Relaxed structures from a DFT study of SiBr3 adsorbed on Mo(321)

They can include metastable forms and reference structures, such as a clean host or a free molecule. Learned potentials proposed many of the starting structures, and made any amorphous part.

A slab (Br3Mo66Si), relaxed in rev-vdW-DF2 with the first 30 atoms held:
70
Lattice="9.9571 0 0 -1.9914 11.1768 0 0 0 25" pbc="T T F"
Mo 0 0 6
Mo 7.966 1.863 6
Mo 5.974 3.726 6
Mo 3.983 5.588 6
Mo 1.991 7.451 6
Mo 0 9.314 6
Mo 2.987 0.532 6.841
Mo 0.996 2.395 6.841
Mo 8.961 4.258 6.841
Mo 6.97 6.121 6.841
Mo 4.978 7.983 6.841
Mo 2.987 9.846 6.841
Mo 5.974 1.065 7.683
Mo 3.983 2.927 7.683
Mo 1.991 4.79 7.683
Mo 0 6.653 7.683
Mo 7.966 8.516 7.683
Mo 5.974 10.379 7.683
Mo 8.961 1.597 8.525
Mo 6.97 3.46 8.525
Mo 4.978 5.322 8.525
Mo 2.987 7.185 8.525
Mo 0.996 9.048 8.525
Mo -0.996 10.911 8.525
Mo 3.983 0.266 9.366
Mo 1.991 2.129 9.366
Mo 0 3.992 9.366
Mo 7.966 5.854 9.366
Mo 5.974 7.717 9.366
Mo 3.983 9.58 9.366
Mo 6.985 0.799 10.213
Mo 4.994 2.667 10.207
Mo 3.01 4.529 10.217
Mo 1.011 6.382 10.227
Mo -0.976 8.249 10.223
Mo 6.986 10.114 10.216
Mo 7.995 3.18 11.026
Mo 0.036 1.301 11.07
Mo 6.017 5.04 11.065
Mo 4.016 6.904 11.068
Mo 2.031 8.762 11.073
Mo 0.022 10.626 11.075
Mo 4.978 0.002 11.854
Mo 3.025 1.85 11.891
Mo 1.031 3.711 11.893
Mo -0.98 5.591 11.926
Mo 6.981 7.46 11.852
Mo 5.002 9.319 11.915
Mo 7.951 0.505 12.748
Mo 5.992 2.362 12.747
Mo 4.042 4.26 12.749
Mo 1.995 6.1 12.788
Mo -0.002 7.942 12.785
Mo 7.97 9.803 12.791
Mo 8.908 2.947 13.46
Mo 6.974 4.841 13.461
Mo 4.994 6.706 13.463
Mo 2.959 8.565 13.462
Mo 0.982 10.409 13.457
Mo 0.955 1.089 13.559
Mo 3.997 1.566 14.234
Mo 2.027 3.448 14.225
Mo 7.95 7.199 14.348
Mo 6.027 8.965 14.298
Mo 3.931 10.946 14.288
Mo 0.017 5.195 14.362
Si 0.15 2.677 15.617
Br 5.149 10.154 16.432
Br -0.842 6.451 16.498
Br 9.481 2.178 17.72

A slab (Br3Mo66Si), relaxed in rev-vdW-DF2 with the first 30 atoms held:
70
Lattice="9.9571 0 0 -1.9914 11.1768 0 0 0 25" pbc="T T F"
Mo 0 0 6
Mo 7.966 1.863 6
Mo 5.974 3.726 6
Mo 3.983 5.588 6
Mo 1.991 7.451 6
Mo 0 9.314 6
Mo 2.987 0.532 6.841
Mo 0.996 2.395 6.841
Mo 8.961 4.258 6.841
Mo 6.97 6.121 6.841
Mo 4.978 7.983 6.841
Mo 2.987 9.846 6.841
Mo 5.974 1.065 7.683
Mo 3.983 2.927 7.683
Mo 1.991 4.79 7.683
Mo 0 6.653 7.683
Mo 7.966 8.516 7.683
Mo 5.974 10.379 7.683
Mo 8.961 1.597 8.525
Mo 6.97 3.46 8.525
Mo 4.978 5.322 8.525
Mo 2.987 7.185 8.525
Mo 0.996 9.048 8.525
Mo -0.996 10.911 8.525
Mo 3.983 0.266 9.366
Mo 1.991 2.129 9.366
Mo 0 3.992 9.366
Mo 7.966 5.854 9.366
Mo 5.974 7.717 9.366
Mo 3.983 9.58 9.366
Mo 6.992 0.789 10.212
Mo 5 2.658 10.207
Mo 3.01 4.523 10.219
Mo 1.02 6.383 10.222
Mo -0.972 8.244 10.225
Mo 6.991 10.1 10.219
Mo 0.042 1.298 11.07
Mo 8.007 3.17 11.061
Mo 6.015 5.037 11.064
Mo 4.019 6.904 11.064
Mo 2.034 8.757 11.065
Mo 0.04 10.615 11.072
Mo 3.027 1.849 11.898
Mo 1.035 3.701 11.898
Mo -0.955 5.568 11.904
Mo 7.005 7.438 11.919
Mo 5.007 9.304 11.925
Mo 3.006 11.17 11.865
Mo 7.989 0.51 12.766
Mo 6.001 2.376 12.757
Mo 4.012 4.249 12.765
Mo 2.018 6.107 12.766
Mo 0.025 7.965 12.768
Mo 7.974 9.818 12.8
Mo 0.963 1.089 13.483
Mo 8.936 2.934 13.484
Mo 6.965 4.768 13.468
Mo 4.992 6.647 13.487
Mo 2.98 8.561 13.508
Mo 0.978 10.419 13.469
Mo 3.972 1.579 14.224
Mo 1.972 3.431 14.216
Mo -0.004 5.283 14.22
Mo 7.979 7.141 14.24
Mo 5.992 9.069 14.286
Mo 3.967 10.981 14.259
Br 5.769 6.876 16.141
Br 2.374 8.168 16.203
Br 5.255 10.402 16.568
Si 4.21 8.346 17.677

A slab (Br3Mo66Si), relaxed in rev-vdW-DF2 with the first 30 atoms held:
70
Lattice="9.9571 0 0 -1.9914 11.1768 0 0 0 25" pbc="T T F"
Mo 0 0 6
Mo 7.966 1.863 6
Mo 5.974 3.726 6
Mo 3.983 5.588 6
Mo 1.991 7.451 6
Mo 0 9.314 6
Mo 2.987 0.532 6.841
Mo 0.996 2.395 6.841
Mo 8.961 4.258 6.841
Mo 6.97 6.121 6.841
Mo 4.978 7.983 6.841
Mo 2.987 9.846 6.841
Mo 5.974 1.065 7.683
Mo 3.983 2.927 7.683
Mo 1.991 4.79 7.683
Mo 0 6.653 7.683
Mo 7.966 8.516 7.683
Mo 5.974 10.379 7.683
Mo 8.961 1.597 8.525
Mo 6.97 3.46 8.525
Mo 4.978 5.322 8.525
Mo 2.987 7.185 8.525
Mo 0.996 9.048 8.525
Mo -0.996 10.911 8.525
Mo 3.983 0.266 9.366
Mo 1.991 2.129 9.366
Mo 0 3.992 9.366
Mo 7.966 5.854 9.366
Mo 5.974 7.717 9.366
Mo 3.983 9.58 9.366
Mo 6.992 0.8 10.213
Mo 5.002 2.658 10.215
Mo 3.012 4.521 10.222
Mo 1.02 6.378 10.221
Mo -0.975 8.239 10.216
Mo 6.99 10.104 10.211
Mo 0.04 1.307 11.062
Mo 8.005 3.18 11.072
Mo 6.019 5.032 11.072
Mo 4.026 6.895 11.071
Mo 2.036 8.748 11.071
Mo 0.043 10.612 11.067
Mo 3.025 1.835 11.899
Mo 1.03 3.712 11.909
Mo -0.955 5.569 11.899
Mo 6.997 7.44 11.913
Mo 5.002 9.311 11.872
Mo 3.025 11.157 11.9
Mo 3.997 4.238 12.749
Mo 7.992 0.507 12.761
Mo 5.997 2.378 12.771
Mo 2.014 6.099 12.788
Mo 0.026 7.946 12.781
Mo 7.989 9.834 12.759
Mo 0.971 1.071 13.476
Mo 8.942 2.952 13.483
Mo 6.963 4.788 13.5
Mo 4.968 6.712 13.488
Mo 2.981 8.541 13.478
Mo 0.966 10.399 13.478
Mo 3.96 1.563 14.222
Mo 1.988 3.416 14.221
Mo 7.997 7.197 14.222
Mo 3.982 10.881 14.224
Mo 0.012 5.266 14.299
Mo 5.97 9.104 14.281
Br 5.745 5.169 15.918
Br 7.351 8.474 16.541
Br -0.598 5.38 16.904
Si 7.175 6.177 17.681

A slab (Br3Mo66Si), relaxed in rev-vdW-DF2 with the first 30 atoms held:
70
Lattice="9.9571 0 0 -1.9914 11.1768 0 0 0 25" pbc="T T F"
Mo 0 0 6
Mo 7.966 1.863 6
Mo 5.974 3.726 6
Mo 3.983 5.588 6
Mo 1.991 7.451 6
Mo 0 9.314 6
Mo 2.987 0.532 6.841
Mo 0.996 2.395 6.841
Mo 8.961 4.258 6.841
Mo 6.97 6.121 6.841
Mo 4.978 7.983 6.841
Mo 2.987 9.846 6.841
Mo 5.974 1.065 7.683
Mo 3.983 2.927 7.683
Mo 1.991 4.79 7.683
Mo 0 6.653 7.683
Mo 7.966 8.516 7.683
Mo 5.974 10.379 7.683
Mo 8.961 1.597 8.525
Mo 6.97 3.46 8.525
Mo 4.978 5.322 8.525
Mo 2.987 7.185 8.525
Mo 0.996 9.048 8.525
Mo -0.996 10.911 8.525
Mo 3.983 0.266 9.366
Mo 1.991 2.129 9.366
Mo 0 3.992 9.366
Mo 7.966 5.854 9.366
Mo 5.974 7.717 9.366
Mo 3.983 9.58 9.366
Mo 6.994 0.797 10.218
Mo 5.003 2.658 10.222
Mo 3.011 4.518 10.225
Mo 1.016 6.374 10.219
Mo -0.974 8.24 10.212
Mo 6.992 10.11 10.207
Mo 0.041 1.312 11.065
Mo 8.002 3.178 11.065
Mo 6.017 5.032 11.065
Mo 4.023 6.889 11.072
Mo 2.033 8.749 11.07
Mo 0.042 10.621 11.062
Mo 3.028 1.841 11.904
Mo 1.031 3.713 11.919
Mo -0.967 5.578 11.925
Mo 6.989 7.444 11.866
Mo 5.019 9.299 11.898
Mo 3.027 11.152 11.898
Mo 7.996 0.524 12.765
Mo 6.002 2.381 12.766
Mo 4.008 4.239 12.768
Mo 2 6.093 12.801
Mo 0.024 7.962 12.766
Mo 7.993 9.827 12.756
Mo 0.992 1.044 13.469
Mo 8.975 2.92 13.488
Mo 6.963 4.836 13.509
Mo 4.961 6.693 13.47
Mo 2.956 8.54 13.483
Mo 0.972 10.385 13.484
Mo 3.981 1.558 14.22
Mo 2.008 3.414 14.24
Mo 5.964 9.03 14.223
Mo 3.965 10.882 14.216
Mo 0.018 5.344 14.286
Mo 7.951 7.257 14.259
Br -0.202 3.163 16.14
Br 6.356 4.45 16.206
Br -0.716 6.682 16.57
Si 8.189 4.635 17.68
